Relaxed point defects in SbMg2Cu3O6 (C2/m)

Each is one defect in a periodic cell, named by the atoms that it adds and removes. Nearby atoms may have rearranged, and its site needn't be the most stable one. Unless it was free, the lattice is the bulk crystal's, which may come from another functional.

Mg in place of one Sb atom (Cu24Mg17O48Sb7, charge -3), loosely relaxed in r2SCAN:
96
Lattice="-10.697 0 0.024 -5.3485 9.2708 0.012 3.594 0 -11.4733" pbc="T T T"
O -5.294 0 -10.402
O -0.073 0 -10.423
O -2.604 1.494 -10.441
O -8.01 1.568 -10.392
O -5.272 3.174 -10.415
O 0.05 3.155 -10.446
O -8.062 4.647 -10.429
O -2.713 4.624 -10.441
O -10.62 6.097 -10.404
O -5.298 6.117 -10.435
O -2.661 7.702 -10.404
O -7.952 7.777 -10.428
Cu -5.257 0.001 -8.619
Cu 0.022 0 -8.594
Cu -2.678 1.446 -8.603
Cu -8.04 1.5 -8.608
Cu -5.328 3.179 -8.587
Cu 0.041 3.173 -8.608
Cu -8.004 4.615 -8.592
Cu -2.656 4.656 -8.604
Cu -10.679 6.092 -8.576
Cu -5.311 6.1 -8.596
Cu -8.024 7.826 -8.591
Cu -2.691 7.772 -8.621
O -0.026 3.15 -6.754
O -5.262 0.001 -6.748
O 0.068 0.001 -6.745
O -8.049 1.485 -6.738
O -2.698 1.49 -6.747
O -5.369 3.15 -6.737
O -7.944 4.632 -6.736
O -2.596 4.639 -6.748
O -10.718 6.122 -6.726
O -5.375 6.123 -6.741
O -8.046 7.782 -6.735
O -2.7 7.788 -6.75
Sb -3.553 0.001 -5.727
Sb 1.793 0.001 -5.737
Mg -6.229 1.541 -5.736
Mg -0.878 1.54 -5.717
Mg -8.902 3.079 -5.714
Mg -3.554 3.091 -5.725
Sb -6.227 4.635 -5.72
Sb -0.878 4.637 -5.732
Mg -8.903 6.181 -5.714
Mg -3.553 6.193 -5.727
Mg -11.578 7.731 -5.725
Mg -6.226 7.732 -5.704
O -7.176 0 -4.709
O -1.845 0.001 -4.704
O -9.756 1.486 -4.689
O -4.41 1.489 -4.705
O -7.082 3.149 -4.698
O -1.737 3.151 -4.716
O -9.859 4.632 -4.691
O -4.51 4.641 -4.703
O -12.431 6.123 -4.686
O -7.086 6.121 -4.703
O -9.758 7.783 -4.694
O -4.407 7.786 -4.702
Cu -7.126 0 -2.859
Cu -1.774 3.177 -2.865
Cu -7.126 6.09 -2.853
Cu -1.851 0.001 -2.834
Cu -4.432 1.442 -2.848
Cu -9.767 1.504 -2.819
Cu -7.149 3.173 -2.843
Cu -9.8 4.611 -2.836
Cu -4.453 4.662 -2.848
Cu -12.499 6.1 -2.831
Cu -9.782 7.829 -2.837
Cu -4.415 7.767 -2.831
O -1.816 0.001 -1.051
O -7.037 0.001 -1.03
O -4.505 1.493 -1.01
O -9.798 1.568 -1.035
O -7.16 3.155 -1.005
O -1.837 3.175 -1.037
O -9.746 4.647 -1
O -4.398 4.624 -1.012
O -12.508 6.116 -0.993
O -7.187 6.096 -1.024
O -4.449 7.703 -1.047
O -9.854 7.778 -0.999
Sb -5.353 0 0.01
Mg -0.004 0 -0.001
Mg -8.112 1.495 0.014
Mg -2.592 1.495 0.007
Mg -10.701 2.987 0.024
Mg -5.351 3.09 0.01
Sb -8.028 4.634 0.017
Sb -2.678 4.635 0.004
Mg -10.7 6.181 0.022
Mg -5.352 6.285 0.011
Mg -13.459 7.777 0.027
Mg -7.94 7.777 0.018

Mg in place of one Sb atom (Cu24Mg17O48Sb7, charge -2, atomic moments summing to 1.1 μB), relaxed in r2SCAN:
96
Lattice="-10.697 0 0.024 -5.3485 9.2708 0.012 3.594 0 -11.4733" pbc="T T T"
Mg -4.513 1.494 -11.454
Mg -9.861 7.777 -11.441
O -5.3 0.001 -10.398
O -0.07 0.001 -10.423
O -2.605 1.494 -10.44
O -8.008 1.564 -10.391
O -5.273 3.174 -10.414
O 0.053 3.154 -10.445
O -8.061 4.646 -10.427
O -2.713 4.626 -10.439
O -10.621 6.097 -10.403
O -5.294 6.118 -10.433
O -2.659 7.708 -10.403
O -7.953 7.778 -10.428
Cu 0.015 0.001 -8.596
Cu -2.68 1.441 -8.604
Cu -8.041 1.487 -8.613
Cu -5.326 3.182 -8.587
Cu 0.042 3.174 -8.608
Cu -8.005 4.615 -8.592
Cu -2.657 4.656 -8.604
Cu -10.674 6.087 -8.576
Cu -5.308 6.098 -8.596
Cu -8.026 7.831 -8.591
Cu -2.688 7.786 -8.626
Cu -10.602 9.269 -8.606
O -5.263 0 -6.75
O -0.025 3.149 -6.755
O -2.596 4.64 -6.751
O -2.701 7.79 -6.757
O 0.073 0 -6.747
O -8.05 1.482 -6.744
O -2.699 1.489 -6.749
O -5.372 3.151 -6.739
O -7.944 4.631 -6.739
O -10.72 6.121 -6.728
O -5.373 6.122 -6.743
O -8.047 7.784 -6.737
Sb -3.554 0.001 -5.726
Sb 1.792 0.001 -5.738
Mg -6.227 1.541 -5.732
Mg -0.88 1.54 -5.721
Mg -8.902 3.08 -5.715
Mg -3.555 3.089 -5.725
Sb -6.227 4.634 -5.72
Sb -0.878 4.638 -5.732
Mg -8.903 6.183 -5.714
Mg -3.553 6.192 -5.727
Mg -11.576 7.731 -5.721
Mg -6.228 7.732 -5.708
O -7.182 0 -4.707
O -1.845 0.001 -4.702
O -9.755 1.483 -4.682
O -4.41 1.488 -4.703
O -7.084 3.149 -4.696
O -1.735 3.152 -4.715
O -9.859 4.63 -4.689
O -4.511 4.642 -4.701
O -12.432 6.123 -4.684
O -7.084 6.12 -4.702
O -9.758 7.784 -4.691
O -4.406 7.788 -4.695
Cu -1.779 3.184 -2.866
Cu -7.129 6.087 -2.853
Cu -1.854 0.003 -2.833
Cu -4.432 1.438 -2.848
Cu -9.768 1.489 -2.813
Cu -7.151 3.174 -2.843
Cu -9.799 4.61 -2.836
Cu -4.451 4.662 -2.848
Cu -12.5 6.099 -2.831
Cu -9.781 7.833 -2.836
Cu -4.414 7.781 -2.826
Cu -12.47 9.269 -2.846
O -1.809 0 -1.053
O -7.04 0 -1.031
O -4.504 1.493 -1.011
O -9.799 1.564 -1.036
O -7.163 3.154 -1.007
O -1.836 3.175 -1.038
O -9.745 4.645 -1.001
O -4.397 4.626 -1.013
O -12.511 6.118 -0.994
O -7.185 6.096 -1.025
O -4.45 7.707 -1.048
O -9.853 7.778 -1
Sb -5.353 0 0.011
Mg -0.003 0 -0.001
Mg -2.596 1.495 0.001
Mg -10.701 2.993 0.023
Mg -5.351 3.088 0.011
Sb -8.028 4.634 0.017
Sb -2.677 4.635 0.004
Mg -10.7 6.183 0.022
Mg -5.351 6.279 0.011
Mg -7.945 7.777 0.013

Sb in place of one O atom (Cu24Mg16O47Sb9, charge +1), loosely relaxed in r2SCAN:
96
Lattice="-10.697 0 0.024 -5.3485 9.2708 0.012 3.594 0 -11.4733" pbc="T T T"
Mg -7.059 6.196 -11.446
Sb -1.708 0.038 -11.307
O -5.301 3.142 -10.463
O 0.087 3.189 -10.484
O -2.653 4.56 -10.475
O -7.917 1.48 -10.424
O -8.014 4.628 -10.42
O -10.597 6.122 -10.406
O -5.228 6.093 -10.419
O -7.964 7.681 -10.373
O -2.567 7.747 -10.43
O -5.187 9.217 -10.407
O -10.741 9.252 -10.41
Cu -4.433 1.506 -9.467
Sb -2.219 1.62 -8.708
Cu -7.969 1.438 -8.586
Cu 0.03 3.216 -8.615
Cu -5.5 3.434 -8.585
Cu -2.583 4.508 -8.62
Cu -7.965 4.64 -8.58
Cu -10.638 6.121 -8.564
Cu -5.299 6.102 -8.584
Cu -8.042 7.774 -8.555
Cu -2.604 7.819 -8.592
Cu -5.221 9.261 -8.569
Cu -10.8 8.871 -8.516
O -5.354 3.19 -6.752
O -2.547 4.616 -6.774
O -5.348 6.143 -6.751
O -2.66 7.781 -6.756
O 0.119 0 -6.732
O -8.009 1.481 -6.749
O -2.625 1.467 -6.667
O 0.026 3.164 -6.746
O -7.915 4.659 -6.741
O -10.684 6.129 -6.722
O -8.024 7.794 -6.718
O -10.585 9.224 -6.696
Mg -6.193 1.548 -5.742
Mg -0.824 1.543 -5.651
Mg -8.859 3.099 -5.723
Mg -3.527 3.099 -5.697
Sb -11.534 4.634 -5.702
Sb -6.201 4.658 -5.716
Mg -8.87 6.182 -5.683
Mg -3.516 6.183 -5.747
Mg -11.545 7.714 -5.665
Mg -6.189 7.732 -5.703
Sb -8.879 9.249 -5.66
Sb -14.203 9.267 -5.698
O -7.144 0 -4.699
O -9.703 1.495 -4.703
O -4.388 1.491 -4.703
O -7.047 3.159 -4.713
O -1.699 3.161 -4.697
O -9.821 4.641 -4.681
O -4.47 4.656 -4.725
O -12.408 6.113 -4.69
O -7.045 6.131 -4.684
O -4.359 7.784 -4.698
O -7.15 9.251 -4.668
O -9.722 7.772 -4.628
Cu -9.887 1.436 -2.89
Cu -4.41 1.458 -2.855
Cu -7.059 3.22 -2.885
Cu -1.738 3.199 -2.86
Cu -4.369 4.736 -2.898
Cu -4.401 7.81 -2.855
Cu -12.401 9.162 -2.856
Cu -9.755 4.643 -2.845
Cu -12.438 6.105 -2.845
Cu -7.075 6.083 -2.844
Cu -9.811 7.854 -2.778
Cu -7.088 9.242 -2.84
O -9.932 1.479 -1.056
O -4.308 4.739 -1.065
O -4.436 1.525 -1.026
O -7.096 3.139 -1.035
O -1.789 3.162 -1.023
O -9.687 4.627 -1.007
O -12.457 6.124 -1.002
O -7.12 6.098 -1
O -4.456 7.798 -1.01
O -12.378 9.205 -1.021
O -7.045 9.245 -1.012
O -9.842 7.835 -0.931
Mg -8.066 1.503 -0.549
Mg -5.218 3.191 -0.235
Mg -2.641 1.536 -0.006
Mg -10.699 3.091 0.004
Sb -7.984 4.627 0.015
Sb -13.31 4.661 0.023
Mg -5.297 6.191 0.009
Mg -13.318 7.711 0.025
Mg -8 7.71 0.006
Sb -5.362 9.246 0.009

Sb in place of one O atom (Cu24Mg16O47Sb9, charge +3), loosely relaxed in r2SCAN:
96
Lattice="-10.697 0 0.024 -5.3485 9.2708 0.012 3.594 0 -11.4733" pbc="T T T"
Sb -7.054 0 -11.397
O -5.222 3.197 -10.486
O 0.077 3.15 -10.456
O -2.696 4.662 -10.465
O -10.589 6.109 -10.493
O -5.278 6.146 -10.462
O -8.009 7.775 -10.468
O -7.994 1.533 -10.398
O -2.665 1.485 -10.449
O -8.049 4.628 -10.45
O -2.648 7.711 -10.427
O -5.408 9.266 -10.433
Sb -10.712 8.551 -8.873
Cu -5.13 3.51 -8.675
Cu -2.778 1.432 -8.616
Cu -8.132 1.515 -8.58
Cu 0.077 3.179 -8.626
Cu -8.018 4.613 -8.618
Cu -2.648 4.623 -8.632
Cu -10.657 5.924 -8.631
Cu -5.318 6.125 -8.633
Cu -8.07 7.833 -8.627
Cu -2.614 7.78 -8.614
Cu -5.326 9.264 -8.611
Cu -5.819 1.47 -7.903
O -2.742 1.447 -6.774
O -0.011 3.113 -6.798
O -5.35 3.157 -6.825
O -7.945 4.612 -6.786
O -2.59 4.597 -6.801
O -10.726 6.072 -6.776
O -5.372 6.112 -6.805
O -8.078 7.792 -6.78
O -2.682 7.772 -6.784
O -5.264 9.256 -6.786
O -5.309 0 -6.683
O -8.003 1.452 -6.729
Mg -0.87 1.522 -5.753
Sb -6.238 4.644 -5.761
Sb -0.877 4.589 -5.761
Mg -3.556 6.145 -5.757
Mg -6.228 7.707 -5.751
Mg -8.907 3.075 -5.723
Mg -3.543 3.076 -5.733
Mg -8.911 6.153 -5.736
Sb -3.57 9.233 -5.73
Sb -8.878 9.25 -5.665
Mg -11.6 7.663 -5.643
Mg -6.27 1.501 -5.349
O -4.529 4.608 -4.752
O -7.089 6.121 -4.752
O -9.746 1.456 -4.701
O -4.382 1.482 -4.673
O -1.729 3.108 -4.745
O -7.093 3.178 -4.718
O -9.865 4.613 -4.719
O -12.448 6.064 -4.732
O -4.419 7.745 -4.74
O -9.766 7.763 -4.7
O -7.161 9.247 -4.697
O -12.579 9.184 -4.639
Cu -1.75 3.131 -2.899
Cu -7.089 3.287 -2.888
Cu -9.793 4.628 -2.879
Cu -4.443 4.623 -2.903
Cu -12.442 5.98 -2.906
Cu -7.107 6.126 -2.905
Cu -9.814 7.79 -2.855
Cu -4.493 7.795 -2.891
Cu -9.793 1.441 -2.843
Cu -4.411 1.464 -2.829
Cu -12.569 9.219 -2.807
Cu -7.034 9.257 -2.84
O -1.793 3.103 -1.054
O -7.092 3.236 -1.064
O -4.357 4.623 -1.059
O -12.438 6.021 -1.078
O -7.151 6.173 -1.061
O -7.126 0.017 -0.982
O -1.639 0.001 -0.999
O -9.785 1.497 -0.986
O -4.508 1.487 -0.998
O -9.709 4.644 -1.041
O -9.874 7.803 -1.015
O -4.465 7.771 -1.047
Mg -13.302 7.588 -0.287
Mg -7.952 1.688 -0.165
Sb -2.642 4.583 -0.055
Mg -5.332 6.172 -0.064
Sb -5.366 0.007 0.004
Mg -2.658 1.526 -0.025
Mg -10.673 3.094 -0.001
Mg -5.324 3.114 0
Sb -7.992 4.696 -0.05
Mg -10.673 6.159 -0.011
Mg -8.023 7.751 -0.03

Sb in place of one O atom (Cu24Mg16O47Sb9, charge -1), loosely relaxed in r2SCAN:
96
Lattice="-10.697 0 0.024 -5.3485 9.2708 0.012 3.594 0 -11.4733" pbc="T T T"
Sb -7.042 9.265 -11.433
Sb -12.412 9.263 -11.273
O -2.491 1.532 -10.479
O 0.104 3.132 -10.469
O -5.215 3.183 -10.508
O -7.995 4.622 -10.458
O -2.668 4.635 -10.473
O -10.571 6.082 -10.468
O -5.247 6.112 -10.471
O -2.703 7.641 -10.486
O -7.835 7.734 -10.464
O -8.035 1.601 -10.431
O -5.327 9.267 -10.437
Sb -5.08 0.109 -9.319
Cu -3.077 7.346 -8.666
Cu 0.071 0.016 -8.603
Cu -2.604 1.483 -8.609
Cu -8.111 1.648 -8.576
Cu -5.282 3.045 -8.638
Cu 0.099 3.079 -8.632
Cu -7.928 4.552 -8.624
Cu -2.688 4.682 -8.632
Cu -5.283 6.063 -8.628
Cu -10.711 6.81 -8.62
Cu -8.031 7.831 -8.6
Cu -12.196 8.842 -7.888
O 0.086 0.013 -6.751
O -5.347 3.136 -6.767
O 0.009 3.144 -6.795
O -7.917 4.621 -6.785
O -2.587 4.662 -6.795
O -5.344 6.127 -6.782
O -10.707 6.169 -6.753
O -8.045 1.477 -6.699
O -2.671 1.487 -6.749
O -8.017 7.814 -6.738
O -2.745 7.8 -6.744
O -10.622 9.268 -6.485
Mg -3.519 3.103 -5.761
Sb -6.199 4.629 -5.775
Sb -11.542 4.664 -5.79
Mg -8.87 6.185 -5.779
Sb -3.522 0.012 -5.678
Sb 1.768 0.013 -5.688
Mg -0.874 1.569 -5.745
Mg -8.886 3.099 -5.717
Mg -3.541 6.183 -5.708
Mg -6.221 7.727 -5.743
Mg -6.189 1.556 -5.649
Mg -11.499 7.705 -5.525
O -1.698 3.195 -4.76
O -7.053 6.106 -4.751
O -1.788 0.014 -4.688
O -9.775 1.509 -4.665
O -4.32 1.558 -4.658
O -7.062 3.164 -4.723
O -9.834 4.646 -4.742
O -4.492 4.64 -4.734
O -12.425 6.107 -4.699
O -4.427 7.779 -4.68
O -9.639 7.728 -4.633
O -12.568 9.261 -4.628
Cu -7.046 3.226 -2.893
Cu -1.744 3.219 -2.913
Cu -9.772 4.647 -2.899
Cu -4.42 4.618 -2.89
Cu -12.419 6.029 -2.866
Cu -7.101 6.07 -2.913
Cu -1.65 0.008 -2.84
Cu -9.824 1.457 -2.815
Cu -4.368 1.508 -2.842
Cu -9.689 7.768 -2.821
Cu -4.459 7.828 -2.825
Cu -12.501 9.263 -2.796
O -7.07 3.19 -1.066
O -1.788 3.161 -1.074
O -9.685 4.635 -1.061
O -4.34 4.617 -1.054
O -7.132 6.109 -1.08
O -1.616 0.008 -0.998
O -9.779 1.481 -0.983
O -4.439 1.467 -1.025
O -12.425 6.074 -1.037
O -9.788 7.789 -1.01
O -4.419 7.788 -0.99
O -12.388 9.264 -0.961
Mg -7.93 1.639 -0.135
Mg -13.28 7.624 -0.063
Mg -7.98 7.73 -0.053
Mg -2.626 1.542 -0.039
Mg -10.657 3.076 -0.02
Mg -5.277 3.102 -0.019
Sb -13.324 4.617 0.023
Sb -7.97 4.653 -0.029
Mg -10.633 6.156 -0.014
Mg -5.292 6.181 -0.029

Sb in place of one O atom (Cu24Mg16O47Sb9, charge +2, atomic moments summing to 0.9 μB), loosely relaxed in r2SCAN:
96
Lattice="-10.697 0 0.024 -5.3485 9.2708 0.012 3.594 0 -11.4733" pbc="T T T"
Mg -4.414 7.714 -11.451
Sb -1.767 9.252 -11.452
Mg -7.062 6.188 -11.444
Sb -1.747 0.017 -11.34
O -5.25 3.118 -10.455
O 0.075 3.181 -10.468
O -2.654 4.565 -10.468
O -7.921 1.483 -10.411
O -8.018 4.62 -10.411
O -10.6 6.119 -10.401
O -5.236 6.087 -10.413
O -7.972 7.689 -10.37
O -2.568 7.757 -10.416
O -5.243 9.246 -10.393
O -10.717 9.262 -10.413
Cu -4.252 1.52 -9.651
Cu 0.075 0.042 -8.577
Cu -7.983 1.455 -8.578
Sb -2.124 1.681 -8.616
Cu 0.087 3.241 -8.605
Cu -5.424 3.341 -8.585
Cu -2.588 4.512 -8.614
Cu -7.957 4.621 -8.576
Cu -10.638 6.127 -8.562
Cu -5.317 6.067 -8.583
Cu -2.583 7.817 -8.584
Cu -8.047 7.776 -8.549
Cu -10.743 9 -8.535
O -5.342 3.176 -6.753
O -2.549 4.606 -6.771
O -5.352 6.136 -6.754
O -2.671 7.778 -6.758
O 0.106 0.005 -6.733
O -8.019 1.48 -6.747
O -2.633 1.477 -6.663
O 0.02 3.158 -6.745
O -7.916 4.649 -6.742
O -10.685 6.124 -6.724
O -8.024 7.799 -6.715
O -10.576 9.234 -6.71
Mg -6.195 1.545 -5.74
Mg -8.86 3.094 -5.709
Mg -3.531 3.102 -5.669
Sb -11.539 4.637 -5.693
Sb -6.2 4.652 -5.72
Mg -8.873 6.174 -5.681
Mg -3.522 6.182 -5.743
Mg -11.551 7.708 -5.682
Mg -6.194 7.726 -5.697
Sb -14.207 9.266 -5.696
Mg -0.827 1.54 -5.606
Sb -8.886 9.241 -5.647
O -9.703 1.492 -4.696
O -4.388 1.483 -4.692
O -7.041 3.154 -4.72
O -1.698 3.16 -4.686
O -9.826 4.633 -4.677
O -4.476 4.657 -4.721
O -12.414 6.112 -4.688
O -7.049 6.124 -4.687
O -4.366 7.787 -4.698
O -7.16 9.248 -4.655
O -12.488 9.265 -4.704
O -9.734 7.766 -4.633
Cu -9.937 1.431 -2.892
Cu -7.031 3.256 -2.899
Cu -4.373 4.745 -2.894
Cu -4.411 7.812 -2.853
Cu -12.385 9.123 -2.882
Cu -4.435 1.442 -2.843
Cu -1.738 3.205 -2.848
Cu -9.767 4.629 -2.838
Cu -12.441 6.096 -2.842
Cu -7.077 6.098 -2.844
Cu -9.805 7.843 -2.78
Cu -7.11 9.228 -2.823
O -9.964 1.485 -1.058
O -7.086 3.163 -1.054
O -4.31 4.739 -1.059
O -4.471 1.518 -1.007
O -1.799 3.157 -1.01
O -9.687 4.609 -0.995
O -12.457 6.119 -0.996
O -7.124 6.11 -0.998
O -4.461 7.809 -1.005
O -12.383 9.172 -1.05
O -7.058 9.244 -0.99
O -9.84 7.831 -0.929
Mg -8.068 1.506 -0.755
Mg -5.229 3.203 -0.229
Mg -2.65 1.54 -0.01
Mg -10.696 3.087 0.02
Sb -7.978 4.634 0.012
Sb -13.315 4.66 0.026
Mg -5.301 6.198 0.011
Mg -13.333 7.701 0.023

Sb in place of one Cu atom (Cu23Mg16O48Sb9, charge +2), loosely relaxed in r2SCAN:
96
Lattice="-10.697 0 0.024 -5.3485 9.2708 0.012 3.594 0 -11.4733" pbc="T T T"
Mg -1.757 6.162 -11.458
O -0.038 0.004 -10.442
O -7.978 1.489 -10.441
O -2.613 1.471 -10.426
O -5.319 3.141 -10.434
O 0.087 3.135 -10.438
O -8.062 4.623 -10.431
O -2.718 4.614 -10.42
O -10.625 6.104 -10.412
O -5.29 6.108 -10.42
O -7.957 7.767 -10.419
O -2.611 7.781 -10.426
O -10.753 9.268 -10.403
Cu -2.653 1.436 -8.594
Sb -7.998 2.336 -8.583
Cu -5.374 3.134 -8.592
Cu 0.069 3.133 -8.597
Cu -2.655 4.615 -8.594
Cu -8.002 4.998 -8.582
Cu -10.65 6.1 -8.577
Cu -5.352 6.096 -8.587
Cu -8.009 7.767 -8.582
Cu -2.654 7.76 -8.593
Cu -10.658 9.26 -8.569
Cu -5.345 9.262 -8.595
O -2.694 1.473 -6.762
O -5.394 3.136 -6.75
O 0.013 3.142 -6.756
O -2.59 4.615 -6.767
O -5.379 6.105 -6.752
O -2.697 7.782 -6.76
O -5.251 9.269 -6.761
O -5.269 0.005 -6.746
O -8.027 1.491 -6.724
O -7.942 4.624 -6.734
O -10.715 6.11 -6.743
O -8.05 7.768 -6.745
Mg -0.878 1.53 -5.73
Mg -3.541 3.075 -5.721
Sb -6.222 4.638 -5.694
Sb -0.879 4.634 -5.735
Mg -8.907 6.187 -5.685
Mg -3.551 6.163 -5.729
Mg -11.573 7.718 -5.708
Mg -6.233 7.714 -5.718
Sb -3.56 9.231 -5.709
Sb -8.896 9.261 -5.711
Mg -6.202 1.528 -5.643
Mg -8.919 3.098 -5.552
O -9.757 1.451 -4.685
O -4.388 1.482 -4.698
O -7.073 3.147 -4.675
O -1.716 3.141 -4.724
O -4.503 4.616 -4.706
O -9.87 4.653 -4.679
O -12.435 6.112 -4.696
O -7.083 6.115 -4.686
O -9.761 7.788 -4.69
O -4.417 7.756 -4.704
O -12.543 9.258 -4.681
O -7.18 9.257 -4.702
Cu -4.454 1.444 -2.857
Cu -1.793 3.191 -2.885
Cu -4.452 4.625 -2.857
Cu -12.475 6.076 -2.851
Cu -4.454 7.776 -2.857
Cu -7.116 9.251 -2.858
Cu -9.799 1.386 -2.845
Cu -7.104 3.187 -2.828
Cu -9.801 4.695 -2.845
Cu -7.122 6.079 -2.84
Cu -9.798 7.822 -2.845
Cu -12.481 9.256 -2.833
O -9.842 1.449 -1.005
O -4.515 1.48 -1.016
O -7.185 3.139 -0.989
O -1.829 3.147 -1.04
O -4.399 4.615 -1.008
O -9.729 4.651 -1.011
O -12.516 6.113 -1.005
O -7.163 6.111 -0.995
O -9.837 7.786 -1.001
O -4.485 7.755 -1.01
O -12.418 9.257 -0.988
O -7.056 9.257 -1.009
Mg -2.7 1.527 -0.072
Mg -10.68 3.095 -0.138
Mg -8.023 1.528 0.016
Mg -5.359 3.074 0.008
Sb -8.022 4.635 0.019
Sb -2.681 4.637 -0.02
Mg -10.692 6.186 -0.006
Mg -13.366 7.713 0.025
Mg -8.026 7.716 0.018
Sb -5.342 9.229 -0.005
Sb -10.701 9.259 0.021

Sb in place of one Cu atom (Cu23Mg16O48Sb9, charge +1, atomic moments summing to 0.8 μB), loosely relaxed in r2SCAN:
96
Lattice="-10.697 0 0.024 -5.3485 9.2708 0.012 3.594 0 -11.4733" pbc="T T T"
Mg -4.429 1.535 -11.453
Sb -4.428 4.633 -11.452
Mg -1.76 6.166 -11.453
Mg -9.777 7.714 -11.44
Sb -7.109 9.26 -11.446
O -7.992 1.482 -10.503
O -5.304 3.145 -10.454
O 0.06 3.144 -10.471
O -0.039 0.002 -10.447
O -2.614 1.473 -10.429
O -8.064 4.625 -10.438
O -2.716 4.624 -10.426
O -10.628 6.109 -10.413
O -5.292 6.113 -10.425
O -7.959 7.765 -10.421
O -2.613 7.785 -10.43
O -10.756 9.266 -10.41
Cu -5.325 0.003 -8.582
Cu 0.018 0.003 -8.606
Cu -2.654 1.444 -8.594
Sb -8.001 2.254 -8.582
Cu -5.405 3.107 -8.588
Cu 0.099 3.106 -8.6
Cu -2.655 4.619 -8.594
Cu -8.002 4.93 -8.582
Cu -10.649 6.091 -8.575
Cu -5.352 6.089 -8.589
Cu -8.006 7.758 -8.582
Cu -2.654 7.772 -8.594
O -2.694 1.474 -6.758
O -2.593 4.626 -6.762
O -5.376 6.11 -6.751
O -2.694 7.786 -6.757
O -5.248 9.268 -6.754
O -5.269 0.003 -6.741
O -8.013 1.482 -6.661
O -5.367 3.145 -6.716
O -0.003 3.146 -6.735
O -7.94 4.627 -6.726
O -10.712 6.115 -6.739
O -8.047 7.766 -6.743
Mg -0.879 1.536 -5.735
Mg -3.545 3.082 -5.722
Sb -6.215 4.637 -5.696
Sb -0.879 4.635 -5.738
Mg -8.903 6.183 -5.688
Mg -3.548 6.168 -5.734
Mg -11.57 7.718 -5.708
Mg -6.228 7.715 -5.725
Sb -3.555 9.238 -5.7
Sb -8.895 9.261 -5.717
Mg -6.201 1.533 -5.643
Mg -8.921 3.097 -5.565
O -9.769 1.453 -4.677
O -4.384 1.477 -4.695
O -1.729 3.145 -4.721
O -7.075 3.156 -4.667
O -4.497 4.636 -4.698
O -9.868 4.657 -4.676
O -12.431 6.115 -4.694
O -7.077 6.119 -4.687
O -9.754 7.786 -4.689
O -4.415 7.756 -4.703
O -12.536 9.243 -4.664
O -7.178 9.257 -4.709
Cu -4.452 1.434 -2.857
Cu -1.797 3.196 -2.887
Cu -4.451 4.646 -2.857
Cu -4.452 7.772 -2.857
Cu -7.119 9.241 -2.868
Cu -9.8 1.395 -2.845
Cu -7.102 3.194 -2.828
Cu -9.8 4.698 -2.846
Cu -12.478 6.083 -2.849
Cu -7.12 6.086 -2.842
Cu -9.799 7.82 -2.845
Cu -12.478 9.244 -2.822
O -9.83 1.452 -1.014
O -4.518 1.476 -1.019
O -7.171 3.144 -0.994
O -1.826 3.155 -1.048
O -4.404 4.635 -1.015
O -9.731 4.656 -1.015
O -12.522 6.118 -1.004
O -7.168 6.115 -0.996
O -9.844 7.785 -1
O -4.488 7.755 -1.011
O -7.062 9.242 -1.026
O -12.421 9.256 -0.981
Mg -2.701 1.532 -0.072
Mg -10.678 3.096 -0.126
Mg -5.357 3.081 0.008
Sb -2.685 4.635 -0.018
Mg -10.696 6.181 -0.002
Mg -8.029 7.717 0.018
Sb -5.347 9.238 -0.013

Sb in place of one Mg atom (Cu24Mg15O48Sb9, charge +3), loosely relaxed in r2SCAN:
96
Lattice="-10.697 0 0.024 -5.3485 9.2708 0.012 3.594 0 -11.4733" pbc="T T T"
Mg -4.362 1.505 -11.454
Sb -4.35 4.684 -11.453
O 0.117 3.155 -10.474
O -5.31 6.074 -10.452
O -5.42 0.044 -10.45
O -2.605 1.491 -10.437
O -7.925 1.568 -10.435
O -5.381 3.14 -10.437
O -8.01 4.56 -10.434
O -2.69 4.621 -10.429
O -10.629 6.148 -10.415
O -7.966 7.786 -10.428
O -2.637 7.775 -10.428
O -5.384 9.265 -10.434
Cu -5.343 0.025 -8.584
Cu 0.03 0 -8.6
Cu -7.993 1.504 -8.554
Cu -2.662 1.45 -8.589
Cu -5.382 3.154 -8.553
Cu 0.059 3.195 -8.612
Cu -7.972 4.593 -8.553
Cu -2.652 4.632 -8.58
Cu -10.666 6.108 -8.562
Cu -5.339 6.06 -8.588
Cu -8.011 7.823 -8.578
Cu -2.665 7.824 -8.577
O 0.088 0.001 -6.77
O -2.704 1.486 -6.759
O -0.019 3.159 -6.781
O -2.599 4.638 -6.755
O -5.377 6.112 -6.754
O -5.271 0.007 -6.749
O -8.04 1.491 -6.731
O -5.38 3.146 -6.731
O -7.942 4.635 -6.732
O -10.721 6.128 -6.735
O -8.049 7.79 -6.746
O -2.695 7.79 -6.749
Mg -0.88 1.545 -5.761
Sb -0.88 4.636 -5.75
Sb -3.553 0.002 -5.729
Sb 1.796 0.003 -5.74
Mg -6.227 1.545 -5.696
Mg -8.902 3.091 -5.716
Mg -3.553 3.087 -5.728
Sb -6.227 4.638 -5.707
Mg -8.902 6.191 -5.715
Mg -3.553 6.182 -5.728
Mg -11.574 7.73 -5.701
Mg -6.23 7.73 -5.732
O -7.194 0.001 -4.685
O -1.835 0.006 -4.707
O -9.764 1.491 -4.7
O -4.403 1.485 -4.697
O -1.725 3.145 -4.726
O -7.087 3.159 -4.676
O -9.862 4.635 -4.7
O -4.508 4.638 -4.701
O -12.426 6.111 -4.678
O -7.082 6.128 -4.697
O -9.755 7.791 -4.686
O -4.411 7.79 -4.708
Cu -7.133 0 -2.856
Cu -1.762 0.023 -2.871
Cu -4.449 1.449 -2.867
Cu -9.816 1.505 -2.877
Cu -1.72 3.154 -2.903
Cu -9.834 4.585 -2.878
Cu -4.457 4.634 -2.876
Cu -7.133 6.109 -2.87
Cu -9.794 7.829 -2.855
Cu -4.444 7.821 -2.879
Cu -7.163 3.193 -2.844
Cu -12.465 6.059 -2.845
O -1.686 0.043 -1.005
O -4.503 1.491 -1.02
O -9.882 1.57 -0.996
O -1.728 3.139 -1.022
O -7.225 3.156 -0.982
O -9.794 4.558 -0.996
O -4.417 4.623 -1.027
O -12.496 6.074 -0.98
O -7.175 6.149 -1.019
O -9.839 7.787 -1.006
O -4.472 7.775 -1.028
O -12.419 9.265 -0.997
Sb -5.349 0.002 0.01
Mg -2.746 1.505 -0.003
Sb -10.704 3.089 0.022
Mg -5.35 3.064 0.009
Sb -2.754 4.681 -0.002
Mg -5.351 6.184 0.01
Mg -10.7 6.261 0.02
Mg -13.353 7.74 0.027
Mg -8.047 7.739 0.014
Sb -5.35 9.178 0.011
